Relaxed surfaces of Ti2TaMo2 (R-3m)

Miller indices refer to the conventional cell with roughly a = 4.5 Å, c = 14.0 Å. A slab's termination, or an adsorbate's site, needn't be the most stable one. Unless it was free, the lattice is the bulk crystal's, which may come from another functional.

A (20-25) slab (12 Mo, 6 Ta and 12 Ti atoms, net moment 1.1 μB), relaxed in r2SCAN:
30
Lattice="4.5053 0 0 -2.2527 11.3789 0 0 0 23.0758" pbc="T T F"
Ti 0 2.315 7.564
Ti 0 6.739 7.648
Mo 2.253 0.334 7.715
Ta 2.253 4.541 7.713
Mo 2.253 9.049 7.806
Mo 2.253 6.869 9.042
Ti 0 9.22 8.977
Mo 0 4.484 9.119
Ta 0 0.03 9.186
Ti 2.253 2.205 9.273
Ti 2.253 4.632 10.659
Ta 0 6.802 10.689
Ti 2.253 9.001 10.727
Mo 0 2.306 10.757
Mo 0 11.282 10.815
Ti 0 0.034 12.349
Mo 2.253 6.728 12.319
Mo 0 9.131 12.26
Ta 2.253 2.232 12.387
Ti 0 4.402 12.417
Ti 0 6.829 13.803
Ta 2.253 9.004 13.89
Mo 0 2.165 14.034
Mo 2.253 4.55 13.957
Ti 0 11.193 14.099
Mo 2.253 11.364 15.27
Ti 2.253 2.295 15.428
Ta 0 4.494 15.363
Mo 0 8.7 15.36
Ti 2.253 6.719 15.512

A (20-25) slab with N added as an adsorbate (24 Mo, 1 N, 12 Ta and 24 Ti atoms, net moment 1.3 μB), relaxed in r2SCAN with the first 30 atoms held:
61
Lattice="9.0107 0 0 -2.2527 11.3789 0 0 0 23.0758" pbc="T T F"
Ti 0 2.315 6.314
Ti 4.505 2.315 6.314
Ti 0 6.739 6.398
Ti 4.505 6.739 6.398
Mo 2.253 0.334 6.465
Mo 6.758 0.334 6.465
Ta 2.253 4.541 6.463
Ta 6.758 4.541 6.463
Mo 2.253 9.049 6.556
Mo 6.758 9.049 6.556
Ti 0 9.22 7.727
Ti 4.505 9.22 7.727
Mo 2.253 6.869 7.792
Mo 6.758 6.869 7.792
Ta 0 0.03 7.936
Ta 4.505 0.03 7.936
Mo 0 4.484 7.869
Mo 4.505 4.484 7.869
Ti 2.253 2.205 8.023
Ti 6.758 2.205 8.023
Ti 2.253 4.632 9.409
Ti 6.758 4.632 9.409
Ta 0 6.802 9.439
Ta 4.505 6.802 9.439
Mo 0 2.306 9.507
Mo 4.505 2.306 9.507
Ti 2.253 9.001 9.477
Ti 6.758 9.001 9.477
Mo 0 11.282 9.565
Mo 4.505 11.282 9.565
Mo 0 9.136 11.003
Mo 4.507 9.136 11.028
Ti -0.005 0.031 11.1
Ti 4.512 0.039 11.107
Ta 2.252 2.227 11.129
Ta 6.76 2.223 11.138
Mo 2.259 6.725 11.061
Mo 6.752 6.724 11.062
Ti -0.001 4.382 11.151
Ti 4.507 4.414 11.172
Ti 0.001 6.838 12.459
Ti 4.507 6.846 12.612
Mo 2.254 4.548 12.709
Mo 6.758 4.545 12.712
Ta 2.247 9 12.662
Ta 6.766 8.999 12.662
Mo 0.003 2.149 12.782
Mo 4.503 2.169 12.782
Ti 0.004 11.213 12.827
Ti 4.504 11.178 12.854
Mo -2.233 11.372 14.02
Mo 2.233 11.365 14.026
Ta 4.505 4.481 14.111
Mo 0.003 8.64 14.145
Mo 4.505 8.734 14.112
Ti 2.236 2.305 14.179
Ti 6.777 2.309 14.176
Ta 0.003 4.606 14.177
Ti 2.085 6.676 14.309
Ti 6.931 6.678 14.311
N 0.002 6.607 14.663

A (20-25) slab with O added as an adsorbate (24 Mo, 1 O, 12 Ta and 24 Ti atoms, net moment 1.2 μB), relaxed in r2SCAN with the first 30 atoms held:
61
Lattice="9.0107 0 0 -2.2527 11.3789 0 0 0 23.0758" pbc="T T F"
Ti 0 2.315 6.314
Ti 4.505 2.315 6.314
Ti 0 6.739 6.398
Ti 4.505 6.739 6.398
Mo 2.253 0.334 6.465
Mo 6.758 0.334 6.465
Ta 2.253 4.541 6.463
Ta 6.758 4.541 6.463
Mo 2.253 9.049 6.556
Mo 6.758 9.049 6.556
Ti 0 9.22 7.727
Ti 4.505 9.22 7.727
Mo 2.253 6.869 7.792
Mo 6.758 6.869 7.792
Ta 0 0.03 7.936
Ta 4.505 0.03 7.936
Mo 0 4.484 7.869
Mo 4.505 4.484 7.869
Ti 2.253 2.205 8.023
Ti 6.758 2.205 8.023
Ti 2.253 4.632 9.409
Ti 6.758 4.632 9.409
Ta 0 6.802 9.439
Ta 4.505 6.802 9.439
Mo 0 2.306 9.507
Mo 4.505 2.306 9.507
Ti 2.253 9.001 9.477
Ti 6.758 9.001 9.477
Mo 0 11.282 9.565
Mo 4.505 11.282 9.565
Mo 0.002 9.134 11.001
Mo 4.507 9.131 11.026
Ti 4.514 0.04 11.105
Ti 9.002 0.035 11.101
Ta 2.252 2.229 11.128
Ta 6.756 2.223 11.139
Mo 2.253 6.725 11.061
Mo 6.758 6.723 11.061
Ti -0.003 4.392 11.152
Ti 4.506 4.41 11.171
Ti 0.001 6.843 12.478
Ti 4.506 6.83 12.591
Mo 2.25 4.545 12.707
Mo 6.759 4.542 12.711
Ta 2.254 8.999 12.655
Ta 6.762 8.998 12.654
Mo -0.001 2.15 12.779
Mo 4.503 2.169 12.785
Ti 0.006 11.213 12.822
Ti 4.504 11.179 12.867
Mo -2.227 11.36 14.019
Mo 2.228 11.364 14.025
Ta 0.001 4.55 14.146
Ta 4.503 4.502 14.115
Mo 0.006 8.684 14.106
Mo 4.515 8.684 14.12
Ti 2.23 2.305 14.179
Ti 6.774 2.309 14.18
Ti 2.129 6.679 14.284
Ti 6.884 6.681 14.285
O 0 6.58 14.691
